Relaxed structures: PoSbI

In PoSbI, one Sb atom in 12 was replaced by Si or Sn. All runs used one cell of 36 atoms, in which the atoms and the lattice relaxed.

PoSbI (C2/m), relaxed in HSE06+D3(BJ) (our DFT code):
{"group": "C2/m", "cell": {"a": 13.558, "b": 4.23, "c": 8.988, "beta": 128.1}, "sites": [["I", "4i", 0.0824, 0.5, 0.8594], ["Po", "4i", 0.1717, 0, 0.6032], ["Sb", "4i", 0.1312, 0, 0.2459]]}

Si substituting for Sb in PoSbI (C2/m), 1 in 12, relaxed in r2SCAN+D3(BJ) (our DFT code):
36
Lattice="7.3566 -6.4753 -0.0072 7.3566 6.4753 -0.0072 1.9925 0 13.8004" pbc="T T T"
Sb 9.201 -2.162 0.029
Sb 9.201 2.162 0.029
Sb 1.842 0 0.064
Po 3.167 -2.165 1.743
Po 10.54 0 1.718
Po 3.167 2.165 1.743
I 6.647 -4.293 2.081
I 6.621 0 2.09
I 6.647 4.293 2.081
I 1.786 0 4.759
I 9.153 -2.001 4.883
I 9.153 2.001 4.883
Po 12.646 0 5.078
Po 5.205 -2.15 5.196
Po 5.205 2.15 5.196
Si 10.42 0 6.633
Sb 6.43 -4.343 6.897
Sb 10.226 -4.295 6.946
Sb 6.43 4.343 6.897
Sb 10.226 4.295 6.946
Sb 6.539 0 6.951
Po 11.387 -2.013 8.543
Po 11.387 2.013 8.543
Po 4.151 0 8.661
I 7.621 -2.159 9.037
I 14.986 0 9.028
I 7.621 2.159 9.037
I 10.069 -4.309 11.698
I 10.046 0 11.712
I 10.069 4.309 11.698
Po 13.501 -2.162 12.032
Po 13.501 2.162 12.032
Po 6.146 0 12.072
Sb 14.82 0 13.702
Sb 7.474 -2.162 13.755
Sb 7.474 2.162 13.755

Si substituting for Sb in PoSbI (C2/m), 1 in 12, relaxed in rVV10 (our DFT code):
36
Lattice="7.4885 -6.5984 0.0178 7.4885 6.5984 0.0178 2.0749 0 13.6615" pbc="T T T"
Sb 9.372 -2.206 0.089
Sb 1.877 0 0.092
Sb 9.372 2.206 0.089
Po 3.219 -2.205 1.804
Po 10.725 0 1.808
Po 3.219 2.205 1.804
I 6.791 -4.384 2.101
I 6.762 0 2.118
I 6.791 4.384 2.101
I 1.808 0 4.69
I 9.297 -2.087 4.804
I 9.297 2.087 4.804
Po 12.88 0 5.026
Po 5.348 -2.193 5.089
Po 5.348 2.193 5.089
Si 10.64 0 6.68
Sb 6.564 -4.421 6.844
Sb 6.564 4.421 6.844
Sb 10.444 -4.375 6.901
Sb 6.686 0 6.864
Sb 10.444 4.375 6.901
Po 11.613 -2.067 8.573
Po 4.255 0 8.63
Po 11.613 2.067 8.573
I 7.825 -2.208 8.996
I 15.327 0 9.008
I 7.825 2.208 8.996
I 10.263 -4.394 11.585
I 10.234 0 11.598
I 10.263 4.394 11.585
Po 13.783 -2.204 11.879
Po 6.302 0 11.899
Po 13.783 2.204 11.879
Sb 7.64 -2.204 13.607
Sb 15.119 0 13.587
Sb 7.64 2.204 13.607

Si substituting for Sb in PoSbI (C2/m), 1 in 12, relaxed in HSE06+D3(BJ) (our DFT code):
36
Lattice="7.0661 -6.3441 0.0203 7.0661 6.3441 0.0203 1.9649 0 13.3902" pbc="T T T"
Sb 8.789 -2.121 0.131
Sb 1.731 0 0.144
Sb 8.789 2.121 0.131
Po 3.08 -2.126 1.768
Po 10.149 0 1.752
Po 3.08 2.126 1.768
I 6.391 -4.229 2.063
I 6.384 0 2.062
I 6.391 4.229 2.063
I 1.688 0 4.597
I 8.793 -2.041 4.684
I 8.793 2.041 4.684
Po 5.077 -2.084 5.009
Po 12.031 0 4.977
Po 5.077 2.084 5.009
Si 9.865 0 6.605
Sb 6.248 -4.275 6.662
Sb 6.248 4.275 6.662
Sb 9.828 -4.225 6.775
Sb 6.465 0 6.756
Sb 9.828 4.225 6.775
Po 10.962 -1.977 8.371
Po 4.066 0 8.438
Po 10.962 1.977 8.371
I 7.372 -2.142 8.833
I 14.457 0 8.84
I 7.372 2.142 8.833
I 9.701 -4.233 11.369
I 9.68 0 11.38
I 9.701 4.233 11.369
Po 12.976 -2.119 11.658
Po 5.926 0 11.682
Po 12.976 2.119 11.658
Sb 7.27 -2.128 13.299
Sb 14.329 0 13.277
Sb 7.27 2.128 13.299

Si substituting for Sb in PoSbI (C2/m), 1 in 12, relaxed in LDA (CP2K):
36
Lattice="7.1945 -6.429 0.016 7.1945 6.429 0.016 1.9917 0 13.5041" pbc="T T T"
Sb 8.966 -2.147 0.086
Sb 1.768 0 0.089
Sb 8.966 2.147 0.086
Po 3.085 -2.148 1.76
Po 10.292 0 1.756
Po 3.085 2.148 1.76
I 6.513 -4.275 2.079
I 6.495 0 2.089
I 6.513 4.275 2.079
I 1.745 0 4.622
I 8.952 -2.015 4.741
I 8.952 2.015 4.741
Po 12.376 0 4.998
Po 5.173 -2.134 5.056
Po 5.173 2.134 5.056
Si 10.161 0 6.579
Sb 6.338 -4.317 6.781
Sb 10.004 -4.268 6.802
Sb 6.482 0 6.801
Sb 6.338 4.317 6.781
Sb 10.004 4.268 6.802
Po 11.116 -2.006 8.436
Po 11.116 2.006 8.436
Po 4.074 0 8.501
I 7.513 -2.163 8.906
I 14.723 0 8.918
I 7.513 2.163 8.906
I 9.858 -4.286 11.45
I 9.858 4.286 11.45
I 9.835 0 11.465
Po 13.247 -2.146 11.765
Po 6.063 0 11.786
Po 13.247 2.146 11.765
Sb 7.372 -2.15 13.448
Sb 14.562 0 13.427
Sb 7.372 2.15 13.448

Sn substituting for Sb in PoSbI (C2/m), 1 in 12, relaxed in r2SCAN+D3(BJ) (our DFT code):
36
Lattice="7.3505 -6.5185 -0.0127 7.3505 6.5185 -0.0127 1.9816 0 13.8258" pbc="T T T"
Sb 9.21 -2.181 0.026
Sb 9.21 2.181 0.026
Sb 1.864 0 0.069
Po 3.189 -2.176 1.733
Po 10.524 0 1.716
Po 3.189 2.176 1.733
I 6.62 -4.338 2.049
I 6.62 4.338 2.049
I 6.609 0 2.068
I 9.058 -2.198 4.731
I 9.058 2.198 4.731
I 1.852 0 4.75
Po 12.638 0 5.086
Po 5.244 -2.159 5.216
Po 5.244 2.159 5.216
Sn 10.124 0 6.724
Sb 6.405 -4.391 6.91
Sb 10.235 -4.349 6.929
Sb 10.235 4.349 6.929
Sb 6.405 4.391 6.91
Sb 6.553 0 7.017
Po 11.423 -2.17 8.64
Po 11.423 2.17 8.64
Po 4.12 0 8.673
I 14.959 0 9.048
I 7.621 -2.157 9.068
I 7.621 2.157 9.068
I 10.051 -4.347 11.738
I 10.065 0 11.738
I 10.051 4.347 11.738
Po 13.493 -2.175 12.052
Po 6.14 0 12.083
Po 13.493 2.175 12.052
Sb 14.805 0 13.741
Sb 7.469 -2.175 13.754
Sb 7.469 2.175 13.754

Sn substituting for Sb in PoSbI (C2/m), 1 in 12, relaxed in rVV10 (our DFT code):
36
Lattice="7.5052 -6.6417 0.0123 7.5052 6.6417 0.0123 2.0701 0 13.6516" pbc="T T T"
Sb 9.418 -2.222 0.081
Sb 1.915 0 0.097
Sb 9.418 2.222 0.081
Po 3.26 -2.216 1.784
Po 10.74 0 1.804
Po 3.26 2.216 1.784
I 6.793 -4.417 2.07
I 6.774 0 2.092
I 6.793 4.417 2.07
I 9.232 -2.244 4.668
I 1.868 0 4.674
I 9.232 2.244 4.668
Po 12.939 0 4.998
Po 5.365 -2.202 5.093
Po 5.365 2.202 5.093
Sn 10.391 0 6.717
Sb 6.56 -4.461 6.828
Sb 6.56 4.461 6.828
Sb 10.471 -4.423 6.896
Sb 6.67 0 6.893
Sb 10.471 4.423 6.896
Po 11.698 -2.221 8.649
Po 4.222 0 8.633
Po 11.698 2.221 8.649
I 7.846 -2.208 8.992
I 15.349 0 8.998
I 7.846 2.208 8.992
I 10.277 -4.437 11.6
I 10.292 0 11.591
I 10.277 4.437 11.6
Po 13.826 -2.214 11.87
Po 6.322 0 11.877
Po 13.826 2.214 11.87
Sb 7.664 -2.216 13.571
Sb 15.148 0 13.592
Sb 7.664 2.216 13.571

Sn substituting for Sb in PoSbI (C2/m), 1 in 12, relaxed in HSE06+D3(BJ) (our DFT code):
36
Lattice="7.1111 -6.3783 0.0227 7.1111 6.3783 0.0227 1.9828 0 13.3874" pbc="T T T"
Sb 8.873 -2.134 0.137
Sb 1.769 0 0.136
Sb 8.873 2.134 0.137
Po 3.126 -2.131 1.749
Po 3.126 2.131 1.749
Po 10.215 0 1.769
I 6.434 -4.244 2.031
I 6.422 0 2.05
I 6.434 4.244 2.031
I 8.77 -2.168 4.592
I 1.774 0 4.591
I 8.77 2.168 4.592
Po 12.212 0 4.936
Po 5.085 -2.106 5.015
Po 5.085 2.106 5.015
Sn 9.767 0 6.643
Sb 6.281 -4.293 6.662
Sb 6.281 4.293 6.662
Sb 9.884 -4.247 6.791
Sb 6.396 0 6.769
Sb 9.884 4.247 6.791
Po 11.119 -2.123 8.467
Po 4.021 0 8.465
Po 11.119 2.123 8.467
I 7.433 -2.124 8.832
I 14.536 0 8.845
I 7.433 2.124 8.832
I 9.765 -4.258 11.394
I 9.784 0 11.386
I 9.765 4.258 11.394
Po 13.087 -2.126 11.669
Po 5.975 0 11.662
Po 13.087 2.126 11.669
Sb 7.335 -2.132 13.278
Sb 14.432 0 13.309
Sb 7.335 2.132 13.278

Sn substituting for Sb in PoSbI (C2/m), 1 in 12, relaxed in LDA (CP2K):
36
Lattice="7.2063 -6.4675 0.0137 7.2063 6.4675 0.0137 1.9918 0 13.5086" pbc="T T T"
Sb 9 -2.164 0.091
Sb 1.801 0 0.093
Sb 9 2.164 0.091
Po 3.122 -2.158 1.747
Po 3.122 2.158 1.747
Po 10.306 0 1.767
I 6.515 -4.306 2.048
I 6.515 4.306 2.048
I 6.504 0 2.065
I 8.88 -2.192 4.61
I 1.814 0 4.604
I 8.88 2.192 4.61
Po 12.444 0 4.987
Po 5.205 -2.143 5.067
Po 5.205 2.143 5.067
Sn 9.96 0 6.632
Sb 6.34 -4.344 6.787
Sb 10.026 -4.311 6.787
Sb 6.34 4.344 6.787
Sb 10.026 4.311 6.787
Sb 6.464 0 6.854
Po 11.183 -2.149 8.514
Po 4.025 0 8.514
Po 11.183 2.149 8.514
I 7.53 -2.164 8.922
I 14.725 0 8.927
I 7.53 2.164 8.922
I 9.872 -4.32 11.48
I 9.881 0 11.471
I 9.872 4.32 11.48
Po 13.278 -2.156 11.773
Po 6.077 0 11.772
Po 13.278 2.156 11.773
Sb 7.396 -2.159 13.427
Sb 7.396 2.159 13.427
Sb 14.584 0 13.451
